Relaxed point defects in BP (F-43m)

Each is one defect in a periodic cell, named by the atoms that it adds and removes. Nearby atoms may have rearranged, and its site needn't be the most stable one. Unless it was free, the lattice is the bulk crystal's, which may come from another functional.

One interstitial H atom (B27HP27, charge +1), loosely relaxed in HSE06:
55
Lattice="-6.8055 0 6.8055 0 6.8055 6.8055 -6.8055 6.8055 0" pbc="T T T"
B -2.236 4.505 2.305
B -4.486 6.755 2.346
B -6.829 9.099 2.319
P -3.409 3.39 3.396
P -5.698 5.66 3.379
P -7.961 7.937 3.402
B -2.276 2.271 4.546
B -4.538 4.548 4.516
B -0.002 4.545 4.548
B -6.808 6.812 4.526
P -5.686 3.426 5.626
P -7.942 5.673 5.643
P -3.413 5.68 5.65
P -10.223 7.937 5.657
P -5.675 7.943 5.653
P -7.945 10.213 5.662
B -4.552 2.309 6.77
B -6.806 4.548 6.787
B -2.279 4.545 6.79
B -9.067 6.806 6.794
B -4.543 6.811 6.793
B -6.809 9.076 6.794
B -4.537 11.334 6.796
P -12.607 8.067 7.845
P -7.937 3.401 7.902
P -10.126 5.587 7.909
P -5.676 5.679 7.919
H -11.409 6.963 7.915
P -7.939 7.941 7.92
P -3.411 7.943 7.919
P -10.222 10.225 7.917
P -5.674 10.206 7.92
P -7.958 12.486 7.918
B -9.082 9.082 9.042
B -6.817 11.345 9.042
B -4.546 4.548 9.063
B -6.807 6.809 9.063
B -2.279 6.814 9.063
B -4.541 9.075 9.062
P -7.927 5.677 10.203
P -5.677 7.945 10.186
P -10.196 7.962 10.194
P -12.474 10.23 10.208
P -7.952 10.216 10.173
P -10.215 12.484 10.187
B -9.082 6.805 11.327
B -4.544 6.812 11.328
B -11.35 9.077 11.334
B -6.817 9.085 11.315
B -9.08 11.348 11.323
P -7.96 7.954 12.436
P -10.209 10.21 12.449
P -12.473 12.49 12.465
B -6.844 6.815 13.579
B -9.085 9.074 13.595

One interstitial H atom (B27HP27, atomic moments summing to 0.5 μB), loosely relaxed in HSE06:
55
Lattice="-6.8055 0 6.8055 0 6.8055 6.8055 -6.8055 6.8055 0" pbc="T T T"
B -4.358 6.628 2.44
P -3.392 3.394 3.376
P -5.658 5.63 3.414
P -7.932 7.935 3.363
B -4.521 4.525 4.528
B -6.795 6.808 4.512
B -9.065 9.062 4.517
P -5.673 3.423 5.619
P -7.937 5.673 5.635
P -3.392 5.663 5.649
P -10.206 7.933 5.642
P -5.665 7.935 5.645
P -7.934 10.202 5.642
B -4.527 2.317 6.728
B -6.803 4.545 6.784
B -9.071 6.803 6.791
B -4.531 6.799 6.784
B -6.801 9.069 6.784
B -9.066 11.332 6.793
P -12.774 8.235 7.591
P -7.957 3.42 7.909
P -10.178 5.642 7.918
P -5.667 5.671 7.91
P -7.934 7.936 7.912
P -3.401 7.936 7.909
P -10.206 10.198 7.912
P -5.666 10.201 7.912
P -7.931 12.475 7.91
H -11.853 7.334 8.524
B -4.532 4.532 9.048
B -2.265 6.8 9.048
B -6.844 2.309 9.056
B -9.06 4.522 9.053
B -6.804 6.799 9.054
B -9.07 9.062 9.054
B -4.53 9.07 9.054
B -6.792 11.341 9.051
P -7.931 5.661 10.183
P -10.165 7.924 10.221
P -5.668 7.935 10.172
P -12.47 10.2 10.17
P -7.935 10.208 10.176
P -10.208 12.475 10.176
B -6.794 4.527 11.322
B -9.062 6.793 11.333
B -4.536 6.805 11.319
B -11.342 9.063 11.318
B -6.802 9.07 11.312
B -9.074 11.341 11.317
P -7.958 7.941 12.426
P -10.211 10.207 12.443
P -12.471 12.475 12.446
B -6.852 6.795 13.534
B -9.081 9.072 13.588
B -11.341 11.342 13.598
